Relaxed structures: I4/mcm Mo5Si3(110) on P4/mbm Hf3Si2(100)

3 cells of Mo5Si3(110) on 4 of Hf3Si2(100), with [1-1-3] along [01-2]; the film is strained by +2.6% and −0.7% in the plane and −0.7% along its normal. The learned potential PET-MAD placed the film on the substrate, for up to three pairs of terminations. DFT then relaxed up to 6 Å on each side of the interface, with the rest of the substrate held and the rest of the film rigid, and the same atoms of each slab alone.

The interface (48 Hf, 60 Mo and 68 Si atoms), relaxed in r2SCAN+rVV10:
176
Lattice="7.2888 6.9865 0 -7.2888 6.9865 0 0 0 40.32" pbc="T T F"
Si 0.001 2.727 6.797
Si -3.643 9.714 6.797
Si 0.001 9.714 6.797
Si 3.645 9.714 6.797
Hf -1.823 4.595 7.202
Hf 1.821 4.596 7.202
Hf -1.823 11.582 7.202
Hf 1.821 11.582 7.202
Hf -5.468 8.229 8.115
Hf -1.823 8.229 8.115
Hf 1.821 8.229 8.115
Hf 5.466 8.229 8.115
Si -3.645 6.122 8.448
Si 0 6.122 8.448
Si 3.644 6.122 8.448
Si 0 13.109 8.448
Hf -3.646 3.494 9.399
Hf -0.002 3.494 9.399
Hf 3.642 3.494 9.399
Hf -0.002 10.48 9.399
Si 0 0.864 10.191
Si -3.644 7.851 10.191
Si 0 7.851 10.191
Si 3.644 7.851 10.191
Hf -5.467 5.783 10.557
Hf -1.823 5.783 10.557
Hf 1.822 5.783 10.557
Hf 5.466 5.783 10.557
Hf -1.822 2.263 11.637
Hf 1.822 2.263 11.637
Hf -1.822 9.25 11.637
Hf 1.822 9.25 11.637
Si -3.644 4.357 11.972
Si 0 4.357 11.972
Si 3.644 4.357 11.972
Si 0 11.344 11.972
Hf 0 0 12.836
Hf -3.644 6.986 12.836
Hf 0 6.986 12.836
Hf 3.644 6.987 12.836
Si 0 2.629 13.701
Si -3.644 9.615 13.701
Si 0 9.615 13.701
Si 3.644 9.615 13.701
Hf -1.822 4.703 14.047
Hf 1.822 4.704 14.047
Hf -1.822 11.69 14.047
Hf 1.822 11.69 14.047
Hf -5.469 8.205 15.105
Hf -1.822 8.189 15.133
Hf 1.822 8.19 15.132
Hf 5.469 8.205 15.106
Si 0 13.11 15.446
Si -3.645 6.113 15.464
Si 0 6.113 15.494
Si 3.644 6.114 15.463
Hf -3.628 10.462 16.329
Hf -0.001 10.465 16.345
Hf 3.627 10.462 16.329
Hf 0.001 3.509 16.356
Si 0.001 0.889 17.18
Si -3.675 7.842 17.189
Si 0 7.822 17.235
Si 3.672 7.844 17.189
Hf -5.499 5.779 17.501
Hf 5.496 5.782 17.498
Hf -1.849 5.761 17.57
Hf 1.851 5.761 17.57
Hf -1.782 2.395 18.588
Hf 1.784 2.395 18.59
Hf -1.841 9.177 18.685
Hf 1.838 9.183 18.685
Si -3.714 4.282 18.929
Si 3.719 4.282 18.93
Si -0.005 11.244 18.902
Si 0 4.483 19.095
Hf -0.004 0.182 19.822
Hf -3.717 6.883 19.766
Hf 3.716 6.887 19.764
Hf 0 7.014 19.948
Si 0.004 2.947 20.942
Mo -2.211 4.675 20.968
Mo 2.219 4.677 20.97
Mo 0.004 9.467 21.038
Si -2.552 10.4 21.099
Si 2.564 10.397 21.101
Mo -4.908 8.849 21.273
Mo 4.918 8.846 21.274
Mo 0.019 11.902 21.31
Mo -2.367 7.89 22.021
Mo 2.376 7.889 22.022
Mo 0.007 5.529 22.222
Mo -4.876 5.898 22.168
Mo 4.894 5.899 22.16
Mo 0.009 0.817 22.428
Si 0.005 7.972 23.274
Si -2.437 5.68 23.354
Si 2.453 5.682 23.354
Mo -1.196 3.299 23.457
Mo 1.209 3.302 23.457
Mo -1.224 10.334 23.476
Mo 1.237 10.333 23.479
Mo -3.621 10.376 23.458
Mo 3.634 10.374 23.459
Si -4.753 8.006 23.553
Si 4.767 8.003 23.553
Si 0.005 12.623 23.641
Mo -4.838 5.807 24.817
Mo 0.006 5.831 24.792
Mo 4.851 5.807 24.817
Mo -2.39 7.852 24.767
Mo 2.402 7.853 24.768
Mo 0.007 0.911 24.886
Si 0.006 3.379 25.746
Si -2.417 10.326 25.739
Si 2.43 10.326 25.74
Mo -2.421 4.772 25.816
Mo 2.434 4.773 25.815
Mo 0.006 8.907 25.779
Mo -4.836 8.965 25.864
Mo 4.849 8.964 25.864
Mo 0.006 11.724 25.905
Si -6.067 6.85 26.846
Si -3.638 6.85 26.845
Si -1.208 6.85 26.846
Si 1.221 6.85 26.845
Si 3.651 6.85 26.846
Si 6.081 6.851 26.845
Mo 0.006 1.96 27.838
Mo -4.853 4.754 27.838
Mo 0.007 4.754 27.838
Mo 4.866 4.754 27.838
Mo -2.423 8.947 27.838
Mo 2.436 8.947 27.838
Si -2.424 3.356 27.953
Si 2.436 3.357 27.953
Si 0.006 10.343 27.953
Mo -2.422 5.817 28.878
Mo 2.437 5.817 28.878
Mo -4.852 7.883 28.877
Mo 0.007 7.883 28.877
Mo 4.866 7.883 28.877
Mo 0.008 12.803 28.878
Si 0.003 1.005 30.221
Mo -1.213 3.359 30.208
Mo 1.222 3.356 30.209
Si -4.85 5.711 30.221
Si 0.009 5.711 30.221
Si 4.868 5.711 30.221
Si -2.426 7.992 30.221
Si 2.433 7.992 30.221
Mo -3.642 10.345 30.208
Mo -1.208 10.343 30.209
Mo 1.217 10.345 30.208
Mo 3.651 10.343 30.209
Mo -2.421 5.776 31.585
Mo 2.438 5.776 31.585
Mo -4.854 7.926 31.587
Mo 0.005 7.926 31.587
Mo 4.864 7.926 31.587
Mo 0.008 12.763 31.585
Mo 0.009 1.992 32.562
Si -2.419 3.358 32.574
Si 2.44 3.358 32.574
Mo -4.853 4.731 32.562
Mo 0.006 4.731 32.562
Mo 4.865 4.731 32.562
Mo -2.421 8.978 32.562
Mo 2.438 8.978 32.562
Si 0.01 10.344 32.574
Si -6.07 6.855 33.577
Si -3.642 6.853 33.571
Si -1.211 6.855 33.577
Si 1.218 6.853 33.571
Si 3.648 6.855 33.577
Si 6.077 6.853 33.571

The strained slab of I4/mcm Mo5Si3(110) alone (60 Mo and 36 Si atoms), relaxed in r2SCAN+rVV10:
96
Lattice="7.2888 6.9865 0 -7.2888 6.9865 0 0 0 25.6" pbc="T T F"
Si 0.005 3.346 6.504
Si -2.424 10.333 6.504
Si 2.435 10.334 6.504
Mo -2.424 4.572 6.739
Mo 2.435 4.571 6.739
Mo -4.854 9.108 6.739
Mo 0.005 9.109 6.739
Mo 4.864 9.109 6.739
Mo 0.006 11.559 6.739
Mo 0.005 0.947 7.67
Mo -4.854 5.746 7.67
Mo 0.005 5.745 7.67
Mo 4.864 5.746 7.67
Mo -2.424 7.934 7.67
Mo 2.435 7.934 7.67
Si -2.424 5.705 8.92
Si 2.435 5.705 8.919
Si -4.854 7.975 8.92
Si 0.005 7.974 8.919
Si 4.864 7.974 8.92
Si 0.005 12.692 8.92
Mo -1.196 3.346 8.964
Mo 1.207 3.347 8.964
Mo -3.626 10.333 8.964
Mo -1.223 10.333 8.964
Mo 1.233 10.333 8.964
Mo 3.636 10.333 8.964
Mo 0.005 0.88 10.254
Mo -4.854 5.813 10.254
Mo 0.005 5.813 10.254
Mo 4.864 5.813 10.254
Mo -2.424 7.867 10.254
Mo 2.435 7.867 10.254
Si 0.005 3.347 11.233
Si -2.425 10.333 11.233
Si 2.435 10.333 11.233
Mo -2.424 4.766 11.296
Mo 2.435 4.766 11.296
Mo -4.854 8.913 11.296
Mo 0.005 8.913 11.296
Mo 4.864 8.914 11.296
Mo 0.005 11.752 11.296
Si -6.069 6.839 12.314
Si -3.639 6.84 12.313
Si -1.21 6.84 12.314
Si 1.22 6.84 12.313
Si 3.65 6.839 12.314
Si 6.079 6.84 12.313
Mo 0.005 1.95 13.307
Mo -4.854 4.743 13.307
Mo 0.005 4.743 13.307
Mo 4.864 4.743 13.307
Mo -2.424 8.936 13.307
Mo 2.435 8.936 13.307
Si -2.425 3.346 13.422
Si 2.434 3.346 13.422
Si 0.005 10.332 13.422
Mo -2.423 5.806 14.346
Mo 2.436 5.806 14.346
Mo -4.853 7.873 14.345
Mo 0.006 7.873 14.345
Mo 4.865 7.873 14.345
Mo 0.006 12.792 14.346
Si 0.002 0.995 15.69
Mo -1.214 3.348 15.676
Mo 1.22 3.345 15.677
Si -4.852 5.7 15.69
Si 0.007 5.7 15.69
Si 4.867 5.7 15.69
Si -2.428 7.981 15.69
Si 2.432 7.981 15.69
Mo -3.644 10.334 15.676
Mo -1.209 10.332 15.677
Mo 1.216 10.334 15.676
Mo 3.65 10.332 15.677
Mo -2.422 5.766 17.053
Mo 2.437 5.766 17.053
Mo -4.856 7.915 17.055
Mo 0.003 7.915 17.055
Mo 4.862 7.915 17.055
Mo 0.007 12.752 17.053
Mo 0.007 1.981 18.03
Si -2.421 3.347 18.042
Si 2.439 3.347 18.042
Mo -4.855 4.721 18.031
Mo 0.005 4.721 18.031
Mo 4.864 4.721 18.031
Mo -2.422 8.968 18.03
Mo 2.437 8.968 18.03
Si 0.009 10.333 18.042
Si -6.071 6.844 19.045
Si -3.643 6.842 19.039
Si -1.212 6.844 19.045
Si 1.216 6.842 19.039
Si 3.647 6.844 19.045
Si 6.075 6.842 19.039

The interface (48 Hf, 60 Mo and 68 Si atoms), relaxed in r2SCAN+rVV10:
176
Lattice="7.2888 6.9865 0 -7.2888 6.9865 0 0 0 40.32" pbc="T T F"
Si 0.001 2.727 6.735
Si -3.643 9.714 6.735
Si 0.001 9.714 6.735
Si 3.645 9.714 6.735
Hf -1.823 4.595 7.141
Hf 1.821 4.596 7.141
Hf -1.823 11.582 7.141
Hf 1.821 11.582 7.141
Hf -5.468 8.229 8.053
Hf -1.823 8.229 8.053
Hf 1.821 8.229 8.053
Hf 5.466 8.229 8.053
Si -3.645 6.122 8.386
Si 0 6.122 8.386
Si 3.644 6.122 8.386
Si 0 13.109 8.386
Hf -3.646 3.494 9.338
Hf -0.002 3.494 9.338
Hf 3.642 3.494 9.338
Hf -0.002 10.48 9.338
Si 0 0.864 10.13
Si -3.644 7.851 10.13
Si 0 7.851 10.13
Si 3.644 7.851 10.13
Hf -5.467 5.783 10.496
Hf -1.823 5.783 10.496
Hf 1.822 5.783 10.496
Hf 5.466 5.783 10.496
Hf -1.822 2.263 11.575
Hf 1.822 2.263 11.575
Hf -1.822 9.25 11.575
Hf 1.822 9.25 11.575
Si -3.644 4.357 11.91
Si 0 4.357 11.91
Si 3.644 4.357 11.91
Si 0 11.344 11.91
Hf 0 0 12.775
Hf -3.644 6.986 12.775
Hf 0 6.986 12.775
Hf 3.644 6.987 12.775
Si 0 2.629 13.639
Si -3.644 9.615 13.639
Si 0 9.615 13.639
Si 3.644 9.615 13.639
Hf -1.822 4.703 13.985
Hf 1.822 4.704 13.985
Hf -1.822 11.69 13.985
Hf 1.822 11.69 13.985
Hf -5.47 8.203 15.09
Hf -1.809 8.195 15.092
Hf 1.824 8.202 15.056
Hf 5.463 8.2 15.061
Si -3.629 6.13 15.419
Si -0.008 6.124 15.409
Si 3.647 6.131 15.36
Si -0.006 13.109 15.391
Hf -0.011 10.458 16.243
Hf -3.611 3.484 16.252
Hf -0.042 3.481 16.311
Hf -3.634 10.452 16.251
Si 3.644 7.857 17.137
Si -0.059 0.84 17.19
Si -3.638 7.876 17.209
Si 0.078 7.874 17.187
Hf 1.848 5.718 17.36
Hf -5.476 5.757 17.417
Hf 5.41 5.765 17.394
Hf -1.747 5.865 17.536
Hf -1.839 2.31 18.65
Hf 1.699 2.26 18.631
Hf 1.882 9.379 18.634
Si -0.06 11.316 18.729
Si 3.477 4.218 18.822
Si -3.527 4.376 18.77
Hf -1.732 9.216 18.756
Si 0.056 4.357 19.007
Hf 3.612 6.86 19.726
Hf -4.018 6.939 19.779
Hf 0.719 6.854 19.754
Hf -0.029 13.916 19.911
Si -1.976 11.971 19.986
Si 1.848 11.79 20.061
Si -1.624 6.353 20.371
Mo 1.98 4.343 20.992
Si -0.315 2.788 21.058
Mo -2.881 4.274 21.268
Si -2.924 9.855 21.285
Mo -0.232 11.059 21.321
Mo 4.608 8.596 21.439
Si 2.12 9.677 21.425
Mo -0.458 8.492 21.467
Mo -5.298 8.576 21.509
Mo -0.389 5.296 22.282
Mo 4.558 5.36 22.345
Mo 2.116 7.33 22.313
Mo -5.273 5.486 22.403
Mo -2.835 7.451 22.394
Mo -0.372 0.496 22.583
Mo -1.557 2.943 23.625
Mo 0.83 2.955 23.623
Si 2.078 5.213 23.57
Si -2.814 5.245 23.658
Si -0.33 7.501 23.713
Si 4.453 7.563 23.703
Mo -3.997 9.924 23.687
Mo -1.589 9.869 23.671
Mo 0.87 9.856 23.724
Mo 3.284 9.921 23.718
Si -0.361 12.175 23.66
Si -5.197 7.585 23.771
Mo -0.364 0.468 25.048
Mo -5.239 5.371 25.046
Mo -0.364 5.393 25.023
Mo 4.499 5.391 25.028
Mo -2.784 7.429 25.034
Mo 2.079 7.417 25.011
Si -0.363 2.952 25.938
Si -2.784 9.916 25.952
Si 2.072 9.901 25.974
Mo -2.792 4.34 26.067
Mo 2.067 4.34 26.067
Mo -5.222 8.533 26.067
Mo -0.363 8.533 26.067
Mo 4.496 8.533 26.067
Mo -0.363 11.326 26.067
Si -6.437 6.436 27.061
Si -4.007 6.436 27.06
Si -1.578 6.436 27.061
Si 0.852 6.436 27.06
Si 3.281 6.436 27.061
Si 5.711 6.436 27.06
Mo -0.363 1.546 28.053
Mo -0.363 4.339 28.053
Mo 4.496 4.34 28.053
Mo -2.793 8.533 28.053
Mo 2.066 8.533 28.053
Mo 2.067 11.326 28.053
Si -2.793 2.942 28.168
Si 2.066 2.942 28.168
Si -0.364 9.928 28.168
Mo -2.792 5.404 29.102
Mo 2.067 5.404 29.102
Mo -5.222 7.468 29.101
Mo -0.363 7.468 29.101
Mo 4.497 7.468 29.101
Mo -0.363 12.391 29.102
Si -0.394 0.59 30.425
Mo -1.586 2.935 30.422
Mo 0.857 2.948 30.423
Si -5.194 5.296 30.423
Si -0.334 5.296 30.423
Si 4.525 5.296 30.423
Si -2.824 7.576 30.425
Si 2.036 7.576 30.425
Mo -4.016 9.921 30.422
Mo -1.572 9.934 30.423
Mo 0.843 9.921 30.422
Mo 3.287 9.934 30.423
Mo -2.694 5.373 31.796
Mo 2.165 5.373 31.796
Mo -5.32 7.498 31.801
Mo -0.461 7.498 31.801
Mo 4.398 7.498 31.801
Mo -0.264 12.36 31.796
Mo -0.391 1.569 32.713
Mo -0.319 4.334 32.717
Mo -2.82 8.555 32.713
Mo 2.039 8.555 32.713
Mo -2.749 11.32 32.717
Mo 2.11 11.32 32.717
Si -2.784 2.942 32.77
Si 2.075 2.942 32.77
Si -0.355 9.929 32.77
Si -4.001 6.443 33.642
Si 0.858 6.443 33.642
Si 5.717 6.443 33.642

The strained slab of I4/mcm Mo5Si3(110) alone (60 Mo and 36 Si atoms), relaxed in r2SCAN+rVV10:
96
Lattice="7.2888 6.9865 0 -7.2888 6.9865 0 0 0 26.88" pbc="T T F"
Si -6.405 6.388 6.856
Si -1.546 6.388 6.856
Si 3.313 6.388 6.856
Si -0.331 2.894 7.664
Si -2.76 9.88 7.664
Si 2.099 9.88 7.664
Mo -2.716 4.309 7.823
Mo 2.143 4.309 7.823
Mo -5.234 8.466 7.822
Mo -0.374 8.466 7.822
Mo 4.485 8.466 7.822
Mo -0.287 11.295 7.823
Mo -5.071 5.359 8.716
Mo -0.212 5.359 8.716
Mo 4.647 5.359 8.716
Mo -2.88 7.415 8.716
Mo 1.979 7.415 8.716
Mo 6.838 7.415 8.716
Mo -1.526 2.918 10.058
Mo 0.863 2.869 10.058
Si -2.737 5.225 10.093
Si 2.122 5.225 10.093
Si -5.214 7.549 10.092
Si -0.355 7.549 10.092
Si 4.504 7.549 10.092
Mo -3.955 9.905 10.058
Mo -1.567 9.856 10.058
Mo 0.904 9.905 10.058
Mo 3.292 9.856 10.058
Si -0.308 12.212 10.093
Mo -0.342 0.437 11.377
Mo -5.18 5.351 11.377
Mo -0.321 5.351 11.377
Mo 4.538 5.351 11.377
Mo -2.771 7.423 11.377
Mo 2.088 7.423 11.377
Si -0.331 2.894 12.338
Si -2.761 9.88 12.338
Si 2.098 9.88 12.338
Mo -2.761 4.29 12.444
Mo 2.099 4.29 12.444
Mo -5.191 8.483 12.444
Mo -0.331 8.483 12.444
Mo 4.528 8.483 12.444
Mo -0.331 11.277 12.444
Si -6.405 6.386 13.437
Si -3.975 6.386 13.436
Si -1.546 6.386 13.437
Si 0.884 6.386 13.436
Si 3.313 6.386 13.437
Si 5.743 6.386 13.436
Mo -0.331 1.496 14.43
Mo -0.331 4.29 14.43
Mo -2.761 8.483 14.43
Mo 2.098 8.483 14.43
Mo -2.761 11.276 14.43
Mo 2.098 11.276 14.43
Si -2.761 2.892 14.545
Si 2.098 2.892 14.545
Si -0.332 9.879 14.545
Mo -2.76 5.355 15.478
Mo 2.099 5.355 15.478
Mo -5.19 7.419 15.477
Mo -0.331 7.419 15.477
Mo 4.529 7.419 15.477
Mo -0.331 12.341 15.478
Si -0.362 0.54 16.802
Mo -1.554 2.885 16.799
Mo 0.889 2.898 16.8
Si -5.162 5.246 16.8
Si -0.303 5.246 16.8
Si 4.556 5.246 16.8
Si -2.792 7.527 16.802
Si 2.068 7.527 16.802
Mo -3.984 9.871 16.799
Mo -1.54 9.885 16.8
Mo 0.875 9.871 16.799
Mo 3.319 9.885 16.8
Mo -2.662 5.324 18.172
Mo 2.197 5.324 18.172
Mo -5.289 7.449 18.178
Mo -0.429 7.449 18.178
Mo 4.43 7.449 18.178
Mo -0.232 12.31 18.172
Mo -0.359 1.519 19.09
Si -2.752 2.893 19.147
Si 2.107 2.893 19.147
Mo -0.287 4.284 19.094
Mo -2.788 8.506 19.09
Mo 2.071 8.506 19.09
Si -0.323 9.879 19.147
Mo -2.717 11.271 19.094
Mo 2.142 11.271 19.094
Si -3.969 6.394 20.019
Si 0.89 6.394 20.019
Si 5.749 6.394 20.019

The interface (48 Hf, 60 Mo and 68 Si atoms), relaxed in r2SCAN+rVV10:
176
Lattice="7.2888 6.9865 0 -7.2888 6.9865 0 0 0 40.32" pbc="T T F"
Hf -5.47 8.17 6.85
Hf -1.825 8.17 6.85
Hf 1.819 8.17 6.85
Hf 5.463 8.17 6.85
Si -3.647 6.174 7.09
Si -0.002 6.174 7.09
Si 3.642 6.174 7.09
Si -0.002 13.161 7.09
Hf -0.003 3.489 7.856
Hf -3.647 10.475 7.856
Hf -0.003 10.475 7.856
Hf 3.641 10.475 7.856
Si -0.002 0.877 8.806
Si -3.646 7.863 8.806
Si -0.002 7.863 8.806
Si 3.642 7.864 8.806
Hf -5.468 5.804 9.159
Hf -1.823 5.804 9.159
Hf 1.821 5.804 9.159
Hf 5.465 5.804 9.159
Hf -1.823 2.3 10.173
Hf 1.821 2.3 10.173
Hf -1.823 9.287 10.173
Hf 1.821 9.287 10.173
Si -3.645 4.351 10.532
Si -0.001 4.351 10.532
Si 3.644 4.351 10.532
Si -0.001 11.338 10.532
Hf -3.648 6.985 11.414
Hf -0.004 6.985 11.414
Hf 3.641 6.985 11.414
Hf 7.285 6.985 11.414
Si 0 2.629 12.255
Si -3.644 9.615 12.255
Si 0 9.615 12.255
Si 3.644 9.615 12.255
Hf -1.822 4.703 12.601
Hf 1.822 4.704 12.601
Hf -1.822 11.69 12.601
Hf 1.822 11.69 12.601
Hf -5.467 8.197 13.674
Hf -1.822 8.197 13.674
Hf 1.822 8.197 13.674
Hf 5.467 8.197 13.674
Si -3.644 6.122 14.02
Si 0 6.122 14.02
Si 3.644 6.122 14.02
Si 0 13.109 14.02
Hf -3.607 3.496 14.849
Hf 0.037 3.494 14.907
Hf 3.609 3.494 14.91
Hf -0.041 10.482 14.851
Si -0.033 7.835 15.74
Si 3.673 7.834 15.739
Si 0.048 0.847 15.78
Si -3.69 7.833 15.782
Hf -5.467 5.78 16.082
Hf -1.812 5.794 16.102
Hf 1.821 5.814 16.099
Hf 5.455 5.797 16.104
Hf 1.82 9.313 16.934
Hf -1.76 2.296 17.072
Hf -1.885 9.283 17.086
Hf 1.823 2.301 17.302
Si -3.645 4.398 17.413
Si -0.002 11.385 17.418
Si 0.016 4.382 17.537
Si 3.626 4.383 17.542
Hf 0 7 18.494
Hf 3.631 7.002 18.498
Hf -7.136 6.94 18.554
Hf -3.792 6.936 18.565
Si 0.067 9.57 18.867
Si 3.588 9.568 18.858
Si -0.164 2.583 19.339
Si -3.495 9.573 19.352
Hf -1.907 4.58 19.495
Hf 1.829 11.405 19.526
Hf -1.745 11.58 19.502
Hf 1.816 4.733 19.656
Mo 1.805 1.995 20.798
Si 1.794 7.536 20.843
Si -0.744 0.722 21.075
Si -2.967 7.707 21.095
Mo -0.553 9.14 21.105
Mo 4.125 9.14 21.119
Mo -0.609 6.346 21.202
Mo 4.191 6.344 21.209
Mo -5.501 6.462 21.204
Mo -0.595 3.305 21.887
Mo -3.103 10.301 21.896
Mo -3.138 5.247 22.03
Mo -0.57 12.241 22.052
Mo 1.784 10.102 22.203
Mo 1.79 5.295 22.315
Si 1.792 3.023 23.296
Mo 0.556 0.781 23.404
Si -2.999 3.121 23.401
Si -5.492 5.404 23.443
Si -0.706 5.377 23.444
Mo 0.596 7.742 23.387
Mo 2.986 7.745 23.391
Mo -4.262 7.765 23.412
Mo -1.863 7.759 23.442
Mo 5.447 7.765 23.438
Si -0.708 10.099 23.398
Si 4.284 5.384 23.452
Mo -0.622 3.232 24.732
Mo -3.085 5.298 24.732
Mo -3.084 10.219 24.729
Mo 1.791 10.197 24.747
Mo -0.619 12.282 24.731
Mo 1.791 5.269 24.777
Si -0.606 0.782 25.687
Si -3.098 7.769 25.69
Si 1.789 7.753 25.682
Mo 1.792 2.21 25.77
Mo -5.498 6.367 25.782
Mo -0.651 6.38 25.79
Mo 4.235 6.382 25.791
Mo -0.645 9.17 25.774
Mo 4.228 9.168 25.775
Si -4.283 4.273 26.78
Si -1.853 4.272 26.781
Si 0.577 4.273 26.78
Si 3.006 4.272 26.781
Si -1.853 11.259 26.78
Si 0.576 11.259 26.781
Mo -0.638 2.176 27.774
Mo -3.068 6.369 27.774
Mo 1.791 6.369 27.774
Mo -3.068 9.162 27.774
Mo 1.791 9.162 27.774
Mo -0.638 13.355 27.774
Si -5.498 7.765 27.889
Si -0.639 7.765 27.889
Si 4.221 7.765 27.889
Mo -3.067 3.239 28.813
Mo 1.792 3.239 28.813
Mo -5.497 5.305 28.812
Mo -0.637 5.305 28.812
Mo 4.222 5.306 28.812
Mo -0.637 10.225 28.813
Mo 0.577 0.778 30.144
Mo -4.287 7.767 30.143
Mo -1.853 7.765 30.144
Mo 0.572 7.767 30.143
Mo 3.007 7.765 30.144
Mo 5.431 7.767 30.143
Si -0.636 3.133 30.156
Si -3.071 5.414 30.157
Si 1.788 5.414 30.157
Si -3.066 10.119 30.156
Si 1.794 10.119 30.156
Si -0.641 12.4 30.157
Mo -3.066 3.198 31.52
Mo 1.793 3.198 31.52
Mo -5.499 5.348 31.522
Mo -0.64 5.348 31.522
Mo 4.219 5.348 31.522
Mo -0.636 10.185 31.52
Mo -0.639 2.153 32.498
Mo -3.066 6.4 32.497
Mo 1.794 6.4 32.497
Mo 6.653 6.4 32.497
Si -5.494 7.766 32.509
Si -0.634 7.766 32.509
Si 4.225 7.766 32.509
Mo -3.068 9.14 32.498
Mo 1.791 9.14 32.498
Si -4.286 4.275 33.506
Si -1.856 4.277 33.512
Si 0.573 4.275 33.506
Si 3.003 4.277 33.512
Si -1.857 11.261 33.506
Si 0.574 11.264 33.512
